Relaxed structures: Pnnm FeAs2(101) on P213 ZrOS(100)

1 cell of FeAs2(101) on 1 of ZrOS(100), with [010] along [010]; the film is strained by −4.1% and −4.4% in the plane and +1.1% along its normal. The learned potential PET-MAD placed the film on the substrate, for up to three pairs of terminations. DFT then relaxed up to 6 Å on each side of the interface, with the rest of the substrate held and the rest of the film rigid, and the same atoms of each slab alone.

The interface (36 As, 18 Fe, 14 O, 14 S and 14 Zr atoms), relaxed in r2SCAN+rVV10:
96
Lattice="5.708 0 0 0 5.708 0 0 0 56" pbc="T T F"
S 2.578 2.355 7.175
O 5.412 3.293 7.332
Zr 1.189 4.28 8.017
Zr 4.662 1.896 8.566
O 0.548 0.471 8.837
S 3.433 5.222 9.088
O 3.439 2.306 10.186
S 0.511 3.268 10.176
Zr 1.829 0.99 10.471
Zr 3.849 3.899 11.448
S 5.26 0.463 11.926
O 2.299 5.192 11.852
S 2.381 2.381 12.894
O 5.168 3.394 12.962
Zr 1.022 4.686 13.444
Zr 4.686 1.832 14.253
O 0.54 0.54 14.735
S 3.327 5.235 14.803
S 0.473 3.327 15.748
O 3.394 2.314 15.816
Zr 1.832 1.022 16.298
Zr 3.876 3.876 17.107
O 2.314 5.168 17.589
S 5.235 0.473 17.657
S 2.381 2.381 18.602
O 5.168 3.394 18.67
Zr 1.022 4.686 19.152
Zr 4.686 1.832 19.961
O 0.54 0.54 20.443
S 3.327 5.235 20.511
O 3.385 2.323 21.519
S 0.467 3.329 21.463
Zr 1.834 1.025 22
Zr 3.869 3.865 22.826
S 5.216 0.499 23.338
O 2.304 5.154 23.255
S 2.396 2.354 24.358
O 5.16 3.398 24.406
Zr 1 4.691 24.82
Zr 4.741 1.806 25.671
O 0.389 0.445 26.133
S 3.31 5.133 26.066
As 1.066 3.22 27.364
As 2.449 0.366 27.902
Fe 0.375 1.045 28.08
Fe 3.201 3.969 28.137
As 4.072 1.945 28.49
As 5.296 4.686 28.572
As 1.115 1.817 30.138
As 2.414 4.636 30.205
Fe 3.206 2.563 30.633
Fe 0.348 5.432 30.655
As 3.99 0.493 31.134
As 5.266 3.355 31.124
As 1.145 0.476 32.718
As 2.42 3.33 32.723
Fe 3.21 1.254 33.195
Fe 0.353 4.105 33.195
As 5.28 2.019 33.668
As 3.995 4.884 33.667
As 2.42 2.018 35.264
As 1.145 4.872 35.259
Fe 0.353 2.793 35.736
Fe 3.21 5.649 35.736
As 5.28 0.707 36.209
As 3.995 3.572 36.208
As 2.42 0.705 37.805
As 1.145 3.559 37.8
Fe 0.353 1.481 38.278
Fe 3.21 4.337 38.277
As 3.995 2.259 38.749
As 5.28 5.103 38.75
As 1.145 2.247 40.342
As 2.42 5.101 40.346
Fe 0.353 0.169 40.819
Fe 3.21 3.025 40.818
As 3.995 0.947 41.29
As 5.28 3.79 41.291
As 1.145 0.935 42.883
As 2.42 3.789 42.888
Fe 3.21 1.713 43.359
Fe 0.353 4.564 43.36
As 5.28 2.478 43.832
As 3.995 5.343 43.831
As 2.409 2.444 45.446
As 1.153 5.294 45.446
Fe 3.2 0.394 45.866
Fe 0.361 3.245 45.868
As 5.27 1.156 46.36
As 4.002 4.015 46.357
As 2.401 1.03 48.179
As 1.161 3.883 48.182
Fe 0.308 1.837 48.362
Fe 3.256 4.691 48.358
As 4.026 2.674 48.876
As 5.244 5.529 48.884

The strained slab of Pnnm FeAs2(101) alone (36 As and 18 Fe atoms), relaxed in r2SCAN+rVV10:
54
Lattice="5.708 0 0 0 5.708 0 0 0 34.56" pbc="T T F"
As 2.408 0.309 6.586
As 1.152 3.163 6.591
Fe 0.421 1.152 7.198
Fe 3.139 4.007 7.197
As 4.007 1.952 7.449
As 5.26 4.805 7.452
As 1.147 1.853 9.186
As 2.411 4.706 9.185
Fe 3.219 2.61 9.657
Fe 0.339 5.464 9.656
As 3.994 0.555 10.122
As 5.272 3.409 10.124
As 1.143 0.524 11.723
As 2.418 3.378 11.728
Fe 3.207 1.302 12.2
Fe 0.35 4.154 12.201
As 5.278 2.067 12.673
As 3.993 4.932 12.672
As 2.418 2.066 14.27
As 1.143 4.92 14.265
Fe 0.35 2.841 14.742
Fe 3.207 5.698 14.741
As 5.278 0.755 15.214
As 3.993 3.62 15.213
As 2.418 0.754 16.811
As 1.143 3.608 16.806
Fe 0.35 1.529 17.283
Fe 3.207 4.386 17.283
As 3.993 2.308 17.754
As 5.278 5.151 17.755
As 1.143 2.296 19.347
As 2.418 5.15 19.352
Fe 0.35 0.217 19.824
Fe 3.207 3.073 19.824
As 3.993 0.996 20.296
As 5.278 3.839 20.296
As 1.143 0.984 21.888
As 2.418 3.837 21.893
Fe 3.207 1.761 22.365
Fe 0.35 4.613 22.365
As 5.278 2.527 22.837
As 3.993 5.391 22.837
As 2.407 2.493 24.451
As 1.151 5.342 24.451
Fe 3.198 0.443 24.872
Fe 0.359 3.293 24.873
As 5.267 1.205 25.365
As 4 4.064 25.363
As 2.398 1.079 27.184
As 1.158 3.932 27.187
Fe 0.306 1.885 27.368
Fe 3.253 4.74 27.364
As 4.023 2.722 27.881
As 5.242 5.578 27.889

The interface (36 As, 18 Fe, 14 O, 14 S and 14 Zr atoms), relaxed in r2SCAN+rVV10:
96
Lattice="5.708 0 0 0 5.708 0 0 0 56" pbc="T T F"
O 0.837 0.576 7.322
S 3.427 5.129 7.421
Zr 4.854 1.415 7.49
S 0.43 3.29 8.428
O 3.295 2.33 8.471
Zr 1.885 0.961 8.961
Zr 3.895 3.849 9.735
S 5.213 0.503 10.185
O 2.337 5.128 10.26
S 2.393 2.365 11.281
O 5.17 3.416 11.33
Zr 1.05 4.66 11.798
Zr 4.686 1.832 12.587
O 0.54 0.54 13.069
S 3.327 5.235 13.136
O 3.394 2.314 14.149
S 0.473 3.327 14.082
Zr 1.832 1.022 14.632
Zr 3.876 3.876 15.441
O 2.314 5.168 15.923
S 5.235 0.473 15.99
S 2.381 2.381 16.936
O 5.168 3.394 17.003
Zr 1.022 4.686 17.486
Zr 4.686 1.832 18.295
O 0.54 0.54 18.777
S 3.327 5.235 18.844
S 0.473 3.327 19.79
O 3.394 2.314 19.857
Zr 1.832 1.022 20.34
Zr 3.889 3.868 21.161
O 2.313 5.16 21.604
S 5.209 0.48 21.664
S 2.356 2.376 22.675
O 5.149 3.392 22.735
Zr 0.999 4.726 23.139
Zr 4.607 1.822 24.066
O 0.428 0.497 24.474
S 3.261 5.192 24.549
S 0.636 3.268 25.336
Zr 1.899 1.118 25.816
O 3.642 2.159 25.837
As 0.14 3.656 27.538
As 3.009 4.817 27.566
Fe 3.79 2.764 27.901
Fe 1.036 5.627 28.093
As 4.683 0.707 28.276
As 1.727 2.006 28.476
As 4.532 3.535 30.039
As 1.712 4.839 30.103
Fe 2.469 2.754 30.535
Fe 5.306 5.601 30.526
As 3.258 0.693 31.008
As 0.378 1.958 31.019
As 3.217 3.547 32.608
As 0.363 4.822 32.612
Fe 1.138 2.755 33.085
Fe 3.995 5.612 33.084
As 1.917 0.689 33.556
As 4.76 1.974 33.557
As 1.905 3.547 35.149
As 4.759 4.822 35.154
Fe 5.534 2.755 35.626
Fe 2.683 5.612 35.626
As 0.605 0.689 36.097
As 3.448 1.974 36.098
As 0.593 3.547 37.69
As 3.446 4.822 37.695
Fe 4.222 2.755 38.167
Fe 1.37 5.612 38.167
As 5 0.689 38.638
As 2.136 1.974 38.639
As 4.989 3.547 40.231
As 2.134 4.822 40.236
Fe 2.91 2.755 40.708
Fe 0.058 5.612 40.708
As 3.688 0.689 41.179
As 0.824 1.974 41.18
As 3.676 3.547 42.772
As 0.822 4.822 42.777
Fe 1.598 2.755 43.249
Fe 4.454 5.612 43.249
As 2.376 0.689 43.721
As 5.219 1.974 43.721
As 2.327 3.555 45.335
As 5.185 4.811 45.335
Fe 0.278 2.764 45.757
Fe 3.136 5.603 45.756
As 1.048 0.696 46.246
As 3.898 1.964 46.249
As 0.916 3.563 48.071
As 3.771 4.803 48.068
Fe 1.725 5.658 48.248
Fe 4.578 2.71 48.252
As 5.415 0.72 48.765
As 2.562 1.938 48.773

The interface (36 As, 18 Fe, 14 O, 14 S and 14 Zr atoms), relaxed in r2SCAN+rVV10:
96
Lattice="5.708 0 0 0 5.708 0 0 0 57.6" pbc="T T F"
S 5.55 0.614 7.101
O 5.296 3.346 8.119
Zr 0.767 4.808 8.652
Zr 4.797 1.88 9.279
S 3.228 5.301 9.632
O 0.475 0.588 10.008
O 3.336 2.386 10.751
S 0.463 3.357 10.912
Zr 1.879 1.055 11.404
Zr 3.884 3.859 12.145
O 2.33 5.158 12.628
S 5.209 0.477 12.745
S 2.381 2.381 13.662
O 5.168 3.394 13.729
Zr 1.022 4.686 14.211
Zr 4.686 1.832 15.02
O 0.54 0.54 15.503
S 3.327 5.235 15.57
S 0.473 3.327 16.515
O 3.394 2.314 16.583
Zr 1.832 1.022 17.065
Zr 3.876 3.876 17.874
S 5.235 0.473 18.424
O 2.314 5.168 18.357
S 2.381 2.381 19.369
O 5.168 3.394 19.437
Zr 1.022 4.686 19.919
Zr 4.686 1.832 20.728
O 0.54 0.54 21.211
S 3.327 5.235 21.278
S 0.479 3.332 22.239
O 3.373 2.317 22.266
Zr 1.833 1.02 22.786
Zr 3.844 3.864 23.562
S 5.216 0.5 24.052
O 2.365 5.2 24.122
S 2.424 2.354 25.137
O 5.082 3.451 25.145
Zr 0.95 4.637 25.528
Zr 4.951 1.787 26.455
O 0.483 0.341 26.796
S 0.854 3.247 27.742
As 3.958 1.56 29.011
As 5.324 4.418 29.387
Fe 0.387 2.343 29.82
Fe 3.295 5.215 29.803
As 1.238 0.317 30.109
As 2.493 3.127 30.189
As 4.037 0.167 31.817
As 5.317 3.007 31.833
Fe 0.4 0.914 32.273
Fe 3.252 3.776 32.299
As 2.454 1.712 32.771
As 1.186 4.562 32.766
As 5.324 1.687 34.367
As 4.05 4.542 34.362
Fe 3.257 2.463 34.839
Fe 0.406 5.319 34.839
As 2.477 0.377 35.311
As 1.191 3.241 35.311
As 5.324 0.375 36.908
As 4.05 3.229 36.903
Fe 3.257 1.151 37.38
Fe 0.406 4.007 37.38
As 1.191 1.929 37.852
As 2.477 4.772 37.852
As 4.05 1.917 39.444
As 5.324 4.771 39.449
Fe 0.406 2.695 39.921
Fe 3.257 5.546 39.921
As 1.191 0.617 40.393
As 2.477 3.46 40.394
As 4.05 0.605 41.985
As 5.324 3.459 41.99
Fe 0.406 1.383 42.462
Fe 3.257 4.234 42.462
As 2.477 2.148 42.935
As 1.191 5.013 42.934
As 5.324 2.147 44.531
As 4.05 5.001 44.526
Fe 0.406 0.07 45.003
Fe 3.257 2.922 45.004
As 2.477 0.836 45.476
As 1.191 3.7 45.475
As 5.314 0.802 47.09
As 4.057 3.651 47.09
Fe 3.266 1.603 47.511
Fe 0.397 4.46 47.51
As 1.199 2.373 48.001
As 2.466 5.222 48.004
As 4.065 2.241 49.826
As 5.305 5.096 49.823
Fe 3.212 0.194 50.006
Fe 0.452 3.049 50.002
As 1.222 1.031 50.52
As 2.441 3.887 50.528
